Relaxed structures: Pmn21 WTe2(001) on F-43m BeSe(111)A

2 cells of WTe2(001) on 4 of BeSe(111)A, with [110] along [10-1]; the film is strained by +4.3% and +0.5% in the plane and −3.0% along its normal. The learned potential PET-MAD placed the film on the substrate, for up to three pairs of terminations. DFT then relaxed up to 6 Å on each side of the interface, with the rest of the substrate held and the rest of the film rigid, and the same atoms of each slab alone.

The interface (32 Be, 32 Se, 16 Te and 8 W atoms), relaxed in r2SCAN+rVV10:
88
Lattice="7.291 0 0 3.6455 6.3142 0 0 0 48" pbc="T T F"
Be 1.828 3.153 6.596
Se 5.47 1.049 6.661
Se 1.827 1.054 6.694
Se 3.643 4.205 6.695
Se 7.3 4.203 6.694
Be 3.772 2.031 7.564
Be 7.172 2.031 7.561
Be 5.473 5.257 7.635
Be 9.114 5.4 7.564
Se 3.65 2.103 9.794
Se 7.291 2.102 9.79
Se 5.47 5.261 9.811
Se 9.116 5.264 9.794
Be 3.667 0.012 10.535
Be 7.273 0.012 10.535
Be 5.471 3.134 10.535
Be 1.823 3.156 10.529
Se 0 0 12.759
Se 3.646 0 12.759
Se 1.823 3.157 12.759
Se 5.468 3.157 12.759
Be 1.823 1.052 13.503
Be 5.468 1.052 13.503
Be 3.646 4.209 13.503
Be 7.291 4.209 13.503
Se 1.823 1.052 15.735
Se 5.468 1.052 15.735
Se 3.646 4.209 15.735
Se 7.291 4.209 15.735
Be 3.646 2.105 16.48
Be 7.291 2.105 16.48
Be 5.468 5.262 16.48
Be 9.114 5.262 16.48
Se 3.646 2.105 18.712
Se 7.291 2.105 18.712
Se 5.468 5.262 18.712
Se 9.114 5.262 18.712
Be 0 0 19.456
Be 3.646 0 19.456
Be 1.823 3.157 19.456
Be 5.468 3.157 19.456
Se 0 0 21.689
Se 3.646 0 21.689
Se 1.823 3.157 21.689
Se 5.468 3.157 21.689
Be 1.823 1.052 22.433
Be 5.468 1.052 22.433
Be 3.646 4.209 22.433
Be 7.291 4.209 22.433
Se 1.82 1.05 24.651
Se 5.471 1.047 24.669
Se 3.643 4.213 24.669
Se 7.295 4.211 24.654
Be 3.639 2.099 25.36
Be 7.298 2.109 25.411
Be 5.477 5.263 25.411
Be 9.107 5.257 25.444
Se 7.304 2.022 27.632
Se 3.632 2.095 27.642
Se 5.406 5.309 27.633
Se 9.175 5.294 27.688
Be 5.555 3.203 27.947
Be 9.026 3.205 28.085
Be 7.291 6.21 28.081
Te 0.049 0.019 30.486
Te 5.487 3.158 30.578
Te 3.723 0.022 31.096
Te 1.891 3.2 31.093
W 5.92 1.254 32.44
W 4.056 4.487 32.438
W 1.47 0.835 32.648
W 6.94 3.989 32.659
Te 3.661 2.1 33.935
Te 9.118 5.248 33.97
Te 7.333 2.108 34.585
Te 5.508 5.276 34.582
Te 4.388 0.413 37.418
Te 2.565 3.57 37.418
Te 0.705 0.39 38.06
Te 6.173 3.547 38.06
W 3.972 2.277 39.355
W 9.44 5.434 39.355
W 8.435 2.751 39.566
W 6.612 5.908 39.566
Te 6.233 1.475 40.892
Te 4.41 4.632 40.892
Te 2.553 1.461 41.504
Te 8.021 4.618 41.504

The strained slab of Pmn21 WTe2(001) alone (16 Te and 8 W atoms), relaxed in r2SCAN+rVV10:
24
Lattice="7.291 0 0 3.6455 6.3142 0 0 0 25.6" pbc="T T F"
Te 5.05 2.871 7.339
Te 10.514 6.028 7.346
Te 8.734 2.89 7.945
Te 6.906 6.051 7.952
W 5.448 1.002 9.279
W 3.634 4.15 9.276
W 1 0.548 9.494
W 6.476 3.697 9.491
Te 3.193 1.808 10.787
Te 8.667 4.962 10.783
Te 6.876 1.829 11.432
Te 5.058 4.986 11.426
Te 4.277 0.326 14.238
Te 2.454 3.483 14.238
Te 0.594 0.303 14.88
Te 6.062 3.46 14.88
W 3.861 2.19 16.175
W 9.329 5.348 16.175
W 8.324 2.664 16.386
W 6.501 5.821 16.386
Te 6.122 1.388 17.712
Te 4.299 4.545 17.712
Te 2.442 1.374 18.324
Te 7.91 4.531 18.324

The interface (32 Be, 32 Se, 16 Te and 8 W atoms), relaxed in r2SCAN+rVV10:
88
Lattice="7.291 0 0 3.6455 6.3142 0 0 0 50.4" pbc="T T F"
Se 1.846 1.063 7.267
Se 5.451 1.058 7.261
Se 3.643 4.186 7.261
Be 3.651 2.104 8.129
Be 7.292 1.642 8.189
Be 5.066 5.489 8.188
Be 9.51 5.487 8.186
Se 7.293 2.123 10.338
Se 5.487 5.253 10.339
Se 9.098 5.252 10.335
Se 3.647 2.105 10.363
Be 0 0 11.091
Be 3.647 0.022 11.086
Be 1.843 3.148 11.086
Be 5.451 3.147 11.086
Se 0 0 13.313
Se 3.646 0 13.313
Se 1.823 3.157 13.313
Se 5.468 3.157 13.313
Be 1.823 1.052 14.057
Be 5.468 1.052 14.057
Be 3.646 4.209 14.057
Be 7.291 4.209 14.057
Se 1.823 1.052 16.29
Se 5.468 1.052 16.29
Se 3.646 4.209 16.29
Se 7.291 4.209 16.29
Be 3.646 2.105 17.034
Be 7.291 2.105 17.034
Be 5.468 5.262 17.034
Be 9.114 5.262 17.034
Se 3.646 2.105 19.266
Se 7.291 2.105 19.266
Se 5.468 5.262 19.266
Se 9.114 5.262 19.266
Be 0 0 20.01
Be 3.646 0 20.01
Be 1.823 3.157 20.01
Be 5.468 3.157 20.01
Se 0 0 22.243
Se 3.646 0 22.243
Se 1.823 3.157 22.243
Se 5.468 3.157 22.243
Be 1.823 1.052 22.987
Be 5.468 1.052 22.987
Be 3.646 4.209 22.987
Be 7.291 4.209 22.987
Se 1.818 1.016 25.232
Se 5.463 1.053 25.196
Se 3.673 4.226 25.23
Se 7.255 4.226 25.228
Be 3.626 2.112 25.892
Be 7.299 2.111 25.887
Be 9.108 5.246 25.881
Be 5.462 5.259 26.165
Se 3.61 2.116 28.103
Se 7.296 2.114 28.094
Se 9.101 5.241 28.084
Be 9.094 3.161 28.523
Se 5.453 5.254 28.605
Be 3.801 0.096 29.048
Be 7.1 0.098 29.057
Be 5.451 2.941 29.07
Se 5.46 1.031 30.459
Te 7.645 4.147 31.984
Te 1.959 0.991 32.203
Te 3.959 4.171 32.608
Te 5.609 1.072 33.212
W 6.262 5.308 33.98
W 7.847 2.433 34.065
W 9.062 4.868 34.216
W 3.286 2.071 34.263
Te 3.996 6.264 35.458
Te 5.614 3.206 35.611
Te 3.931 0.03 36.051
Te 1.926 3.166 36.296
Te 6.451 1.529 39.085
Te 4.628 4.686 39.085
Te 2.768 1.506 39.727
Te 8.236 4.663 39.727
W 0.567 0.236 41.022
W 6.035 3.393 41.022
W 5.029 0.71 41.233
W 3.207 3.867 41.233
Te 8.296 2.591 42.559
Te 6.473 5.748 42.559
Te 4.615 2.577 43.171
Te 10.084 5.734 43.171
